Relaxed structures: Ibam SiSe2(010) on Cmcm Sr2Ta2O7(010)

2 cells of SiSe2(010) on 3 of Sr2Ta2O7(010), with [001] along [001]; the film is strained by −1.3% and −2.8% in the plane and +3.2% along its normal. The learned potential PET-MAD placed the film on the substrate, for up to three pairs of terminations. DFT then relaxed up to 6 Å on each side of the interface, with the rest of the substrate held and the rest of the film rigid, and the same atoms of each slab alone.

The interface (84 O, 32 Se, 16 Si, 24 Sr and 24 Ta atoms), relaxed in r2SCAN+rVV10:
180
Lattice="0 5.6893 0 -11.8646 0 0 0 0 60.48" pbc="T T F"
O -9.886 2.858 7.674
O -5.931 2.858 7.674
O -1.976 2.858 7.674
O -9.887 5.657 7.687
O -5.932 5.657 7.687
O -1.977 5.657 7.687
Sr -7.91 4.257 8.18
Sr -3.955 4.257 8.18
Sr 0 4.257 8.18
Ta -9.885 1.418 8.793
Ta -5.931 1.418 8.793
Ta -1.976 1.418 8.793
O -7.909 1.422 9.156
O -3.955 1.422 9.156
O 0 1.422 9.156
O -9.888 0.03 10.524
O -5.933 0.03 10.524
O -1.978 0.03 10.524
O -9.89 2.824 10.515
O -5.935 2.824 10.515
O -1.98 2.824 10.515
Ta -9.882 4.268 11.747
Ta -5.928 4.268 11.747
Ta -1.973 4.268 11.747
Sr -11.859 1.424 11.76
Sr -7.904 1.424 11.76
Sr -3.95 1.424 11.76
O -7.91 4.267 11.956
O -3.955 4.267 11.956
O 0 4.267 11.956
O -9.887 0 13.237
O -5.932 0 13.237
O -1.977 0 13.237
O -9.887 2.845 13.237
O -5.932 2.845 13.237
O -1.977 2.845 13.237
O -7.91 1.422 14.519
O -3.955 1.422 14.519
O 0 1.422 14.519
Ta -9.887 1.422 14.734
Ta -5.932 1.422 14.734
Ta -1.977 1.422 14.734
Sr -7.91 4.267 14.692
Sr -3.955 4.267 14.692
Sr 0 4.267 14.692
O -9.887 2.893 15.942
O -5.932 2.893 15.942
O -1.977 2.893 15.942
O -9.887 5.641 15.942
O -5.932 5.641 15.942
O -1.977 5.641 15.942
O -7.91 4.267 17.302
O -3.955 4.267 17.302
O 0 4.267 17.302
Ta -9.887 4.267 17.588
Ta -5.932 4.267 17.588
Ta -1.977 4.267 17.588
O -9.887 2.907 18.86
O -5.932 2.907 18.86
O -1.977 2.907 18.86
O -9.887 5.627 18.86
O -5.932 5.627 18.86
O -1.977 5.627 18.86
Sr -7.91 1.422 19.026
Sr -3.955 1.422 19.026
Sr 0 1.422 19.026
Sr -9.887 4.267 21.042
Sr -5.932 4.267 21.042
Sr -1.977 4.267 21.042
O -7.91 0.062 21.208
O -3.955 0.062 21.208
O 0 0.062 21.208
O -7.91 2.783 21.208
O -3.955 2.783 21.208
O 0 2.783 21.208
Ta -7.91 1.422 22.479
Ta -3.955 1.422 22.479
Ta 0 1.422 22.479
O -9.887 1.422 22.765
O -5.932 1.422 22.765
O -1.977 1.422 22.765
O -7.91 0.048 24.125
O -3.955 0.048 24.125
O 0 0.048 24.125
O -7.91 2.796 24.125
O -3.955 2.796 24.125
O 0 2.796 24.125
Ta -7.91 4.267 25.333
Ta -3.955 4.267 25.333
Ta 0 4.267 25.333
Sr -9.887 1.422 25.375
Sr -5.932 1.422 25.375
Sr -1.977 1.422 25.375
O -9.887 4.267 25.549
O -5.932 4.267 25.549
O -1.977 4.267 25.549
O -7.91 0 26.83
O -3.955 0 26.83
O 0 0 26.83
O -7.91 2.845 26.83
O -3.955 2.845 26.83
O 0 2.845 26.83
O -5.93 1.409 28.128
O -1.975 1.38 28.116
O -9.888 1.479 28.124
Ta -11.863 1.42 28.34
Ta -7.917 1.409 28.321
Ta -3.948 1.433 28.313
Sr -9.898 4.242 28.307
Sr -5.934 4.268 28.289
Sr -1.964 4.284 28.312
O -3.935 2.913 29.515
O -11.796 5.628 29.529
O -7.945 5.596 29.489
O -3.983 0.015 29.573
O -7.828 2.815 29.589
O -0.093 2.868 29.562
O -9.883 4.04 30.941
O -5.931 4.311 30.859
O -1.974 4.44 30.942
Ta -7.913 4.268 31.241
Ta -3.958 4.292 31.245
Ta -11.853 4.276 31.27
Sr -5.936 1.429 31.675
Sr -1.989 1.328 32.122
O -7.952 0.087 32.27
O -3.958 2.802 32.306
O -11.732 0.031 32.389
Sr -9.857 1.624 32.424
O -4.047 5.677 32.436
O -7.763 2.915 32.464
O -0.114 2.885 32.456
Se -3.982 4.072 35.116
Se -7.952 1.195 35.187
Se -1.51 1.224 35.427
Se -10.418 4.025 35.374
Si -2.913 2.664 36.522
Si -9.072 5.444 36.544
Si -2.912 5.475 36.524
Si -9.075 2.617 36.564
Se -4.291 1.225 37.628
Se -7.694 4.036 37.682
Se -10.252 1.177 37.873
Se -1.743 4.068 37.878
Se -7.269 1.19 40.24
Se -1.336 1.19 40.24
Se -10.659 4.057 40.238
Se -4.727 4.057 40.238
Si -5.997 2.624 41.465
Si -0.065 2.624 41.465
Si -5.997 5.468 41.486
Si -0.065 5.468 41.486
Se -10.662 1.214 42.714
Se -4.729 1.214 42.714
Se -7.265 4.035 42.714
Se -1.333 4.035 42.714
Se -7.693 1.213 45.215
Se -1.76 1.213 45.215
Se -10.235 4.035 45.218
Se -4.303 4.035 45.218
Si -8.963 5.469 46.442
Si -3.031 5.469 46.442
Si -8.963 2.623 46.463
Si -3.031 2.623 46.463
Se -10.231 1.19 47.692
Se -4.299 1.19 47.692
Se -7.696 4.059 47.691
Se -1.763 4.059 47.691
Se -7.267 1.196 50.214
Se -1.334 1.196 50.214
Se -10.655 4.041 50.214
Se -4.723 4.041 50.214
Si -5.995 2.618 51.447
Si -0.063 2.618 51.447
Si -5.995 5.462 51.447
Si -0.063 5.462 51.447
Se -10.668 1.197 52.689
Se -4.735 1.197 52.689
Se -7.255 4.041 52.69
Se -1.323 4.041 52.69

The strained slab of Ibam SiSe2(010) alone (32 Se and 16 Si atoms), relaxed in r2SCAN+rVV10:
48
Lattice="0 5.6893 0 -11.8646 0 0 0 0 30.72" pbc="T T F"
Se -7.689 1.164 6.646
Se -1.756 1.163 6.644
Se -10.195 4.009 6.648
Se -4.262 4.008 6.646
Si -8.94 2.586 7.895
Si -3.009 2.585 7.893
Si -8.94 5.431 7.895
Si -3.008 5.43 7.894
Se -10.217 1.164 9.129
Se -4.286 1.163 9.127
Se -7.662 4.008 9.127
Se -1.73 4.007 9.126
Se -7.244 1.157 11.635
Se -1.312 1.157 11.635
Se -10.634 4.024 11.632
Se -4.702 4.024 11.632
Si -5.973 2.591 12.859
Si -0.04 2.591 12.859
Si -5.972 5.434 12.88
Si -0.04 5.434 12.88
Se -10.637 1.18 14.108
Se -4.705 1.18 14.108
Se -7.24 4.002 14.109
Se -1.308 4.002 14.109
Se -7.668 1.179 16.61
Se -1.736 1.179 16.61
Se -10.21 4.002 16.612
Se -4.278 4.002 16.612
Si -8.939 5.435 17.836
Si -3.006 5.435 17.836
Si -8.938 2.589 17.858
Si -3.006 2.589 17.858
Se -10.207 1.157 19.086
Se -4.274 1.157 19.086
Se -7.671 4.025 19.085
Se -1.738 4.025 19.085
Se -7.242 1.162 21.608
Se -1.31 1.162 21.608
Se -10.63 4.007 21.608
Se -4.698 4.007 21.608
Si -5.971 2.585 22.842
Si -0.038 2.585 22.842
Si -5.971 5.428 22.841
Si -0.038 5.428 22.841
Se -10.643 1.163 24.083
Se -4.71 1.163 24.083
Se -7.231 4.008 24.084
Se -1.298 4.008 24.084
